Relaxed surfaces of RhCu3H (Imma)

Miller indices refer to the conventional cell with roughly a = 5.2 Å, b = 7.5 Å, c = 5.3 Å. A slab's termination, or an adsorbate's site, needn't be the most stable one. Unless it was free, the lattice is the bulk crystal's, which may come from another functional.

A (011) slab (12 Cu, 4 H and 4 Rh atoms), relaxed in RPBE:
20
Lattice="5.3296 0 0 2.6648 4.6822 0 0 0 23.1143" pbc="T T F"
H 3.954 2.304 7.463
Cu 1.352 0.725 8.347
Cu 4.026 0.717 8.318
Rh 2.665 3.059 8.309
Cu 5.357 3.051 8.329
Cu 3.979 2.34 10.442
Cu 6.646 2.327 10.44
Cu 2.658 4.583 10.4
Rh 5.329 4.638 10.503
H 1.342 0.697 11.53
H 4.007 0.713 11.584
Rh 5.329 1.455 12.611
Cu 2.658 1.509 12.714
Cu 3.979 3.753 12.672
Cu 6.646 3.765 12.674
Cu 1.361 0.693 14.797
Cu 4.016 0.685 14.768
Rh 2.665 3.033 14.805
Cu 5.357 3.041 14.785
H 3.954 3.789 15.652

A (011) slab with C added as an adsorbate (1 C, 12 Cu, 4 H and 4 Rh atoms), relaxed in RPBE with the first 11 atoms held:
21
Lattice="5.3296 0 0 2.6648 4.6822 0 0 0 23.1143" pbc="T T F"
H 3.954 2.304 6.213
Cu 1.352 0.725 7.097
Cu 4.026 0.717 7.068
Rh 2.665 3.059 7.059
Cu 5.357 3.051 7.079
Cu 2.658 4.583 9.15
Cu 3.979 2.34 9.192
Cu 6.646 2.327 9.19
Rh 5.329 4.638 9.253
H 1.342 0.697 10.28
H 4.007 0.713 10.334
Rh 5.319 1.433 11.366
Cu 6.637 3.737 11.44
Cu 4.005 3.75 11.42
Cu 2.646 1.499 11.476
Cu 3.941 0.612 13.488
Cu 5.232 2.935 13.649
Cu 1.243 0.597 13.654
Rh 2.579 2.956 13.661
H 3.875 3.723 14.538
C 1.378 2.225 14.724

A (011) slab with C added as an adsorbate (1 C, 12 Cu, 4 H and 4 Rh atoms), relaxed in RPBE with the first 11 atoms held:
21
Lattice="5.3296 0 0 2.6648 4.6822 0 0 0 23.1143" pbc="T T F"
H 3.954 2.304 6.213
Cu 1.352 0.725 7.097
Cu 4.026 0.717 7.068
Rh 2.665 3.059 7.059
Cu 5.357 3.051 7.079
Cu 2.658 4.583 9.15
Cu 3.979 2.34 9.192
Cu 6.646 2.327 9.19
Rh 5.329 4.638 9.253
H 1.342 0.697 10.28
H 4.007 0.713 10.334
Rh 5.329 1.418 11.396
Cu 4.006 3.733 11.408
Cu 6.655 3.736 11.397
Cu 2.674 1.505 11.478
Cu 1.429 0.621 13.507
Cu 4.045 0.713 13.61
Cu 5.387 2.928 13.593
Rh 2.716 3.034 13.643
H 4.075 3.639 14.505
C 6.781 3.778 14.642

A (011) slab with C added as an adsorbate (1 C, 12 Cu, 4 H and 4 Rh atoms), relaxed in RPBE with the first 11 atoms held:
21
Lattice="5.3296 0 0 2.6648 4.6822 0 0 0 23.1143" pbc="T T F"
H 3.954 2.304 6.213
Cu 1.352 0.725 7.097
Cu 4.026 0.717 7.068
Rh 2.665 3.059 7.059
Cu 5.357 3.051 7.079
Cu 2.658 4.583 9.15
Cu 3.979 2.34 9.192
Cu 6.646 2.327 9.19
Rh 5.329 4.638 9.253
H 1.342 0.697 10.28
H 4.007 0.713 10.334
Rh 5.327 1.433 11.4
Cu 3.973 3.73 11.391
Cu 6.629 3.749 11.415
Cu 2.651 1.481 11.465
Cu 3.949 0.63 13.517
Cu 1.334 0.688 13.596
Rh 2.646 3.008 13.573
Cu 5.35 3.006 13.568
C 3.944 3.759 14.698
H 3.951 3.723 15.802
